Relaxed structures from a DFT study of a free-standing (110) film of 8 cation layers cut from polar orthorhombic (Pca21) HfO2; polar axis c, with 1 × (3 O replaced by 2 N) on each face per 36 Å² cell

They can include metastable forms, forms that only their symmetry keeps from distorting, and reference structures, such as a clean host or a free molecule. Many lattices were held, and may come from another functional. Learned potentials proposed many of the starting structures, and made any amorphous part.

A film (16 Hf, 4 N and 26 O atoms), relaxed in r2SCAN+rVV10:
46
Lattice="5.0381 0 0 0 7.2419 0 0 0 26.9" pbc="T T F"
O 4.783 5.234 6.976
O 2.179 5.299 7.014
N 0.175 1.627 7.255
Hf 0.951 3.579 7.378
Hf 0.945 6.927 7.46
O 2.755 3.165 8.216
Hf 3.485 5.254 8.592
N 2.438 7.204 8.842
Hf 3.799 1.548 8.913
O 4.913 6.775 9.135
O 0.201 3.912 9.158
O 0.018 1.713 10.531
O 2.9 4.716 10.509
Hf 1.3 0.037 10.741
O 2.526 1.932 10.726
Hf 1.22 3.556 10.958
O 0.508 5.497 11.413
O 3.065 7 11.86
Hf 3.769 1.684 12.394
Hf 3.749 5.2 12.459
O 4.999 3.366 12.627
O 0.56 0.641 12.696
O 2.479 3.527 12.759
O 4.998 5.519 14.141
O 3.078 1.162 14.204
O 2.479 5.679 14.272
Hf 1.229 3.845 14.441
Hf 1.25 0.119 14.505
O 0.544 2.045 15.039
O 3.027 3.548 15.485
Hf 3.738 5.49 15.941
Hf 3.819 1.766 16.159
O 0.006 7.113 16.173
O 2.537 0.09 16.37
O 0.381 4.33 16.39
O 2.721 5.132 17.741
O 2.392 2.271 17.763
Hf 1.278 0.256 17.987
N 4.955 1.842 18.059
Hf 0.965 3.792 18.307
O 0.235 5.881 18.683
Hf 3.461 2.12 19.44
Hf 3.469 5.467 19.522
N 2.695 0.177 19.643
O 4.697 3.747 19.886
O 2.261 3.814 19.924

A film (16 Hf, 4 N and 26 O atoms), relaxed in r2SCAN+rVV10:
46
Lattice="5.0381 0 0 0 7.2419 0 0 0 27" pbc="T T F"
O 4.877 5.2 6.996
O 2.278 5.351 7.201
N 0.256 1.643 7.3
Hf 1.056 3.568 7.433
Hf 0.959 6.922 7.53
O 2.838 3.119 8.24
Hf 3.628 5.229 8.693
O 2.473 0.038 8.929
Hf 3.947 1.554 8.993
O 0.236 3.833 9.212
N 4.95 6.809 9.196
O 2.919 4.722 10.566
O 0.052 1.755 10.66
Hf 1.273 0.038 10.827
O 2.552 1.915 10.788
Hf 1.254 3.547 11.051
O 0.537 5.47 11.512
O 3.08 6.987 11.926
Hf 3.772 1.676 12.471
Hf 3.769 5.198 12.539
O 5.019 3.351 12.728
O 0.558 0.605 12.771
O 2.502 3.518 12.832
O 5.007 5.507 14.227
O 3.082 1.147 14.281
O 2.489 5.662 14.352
Hf 1.236 3.829 14.52
Hf 1.258 0.101 14.587
O 0.554 2.025 15.118
O 3.037 3.53 15.563
Hf 3.745 5.471 16.023
Hf 3.826 1.748 16.237
O 0.013 7.096 16.255
O 2.544 0.071 16.45
O 0.391 4.311 16.468
O 2.399 2.252 17.843
O 2.729 5.112 17.821
Hf 1.284 0.239 18.066
N 4.962 1.825 18.138
Hf 0.972 3.774 18.387
O 0.243 5.862 18.763
Hf 3.468 2.102 19.52
Hf 3.477 5.448 19.602
N 2.702 0.158 19.723
O 4.704 3.728 19.967
O 2.268 3.795 20.004
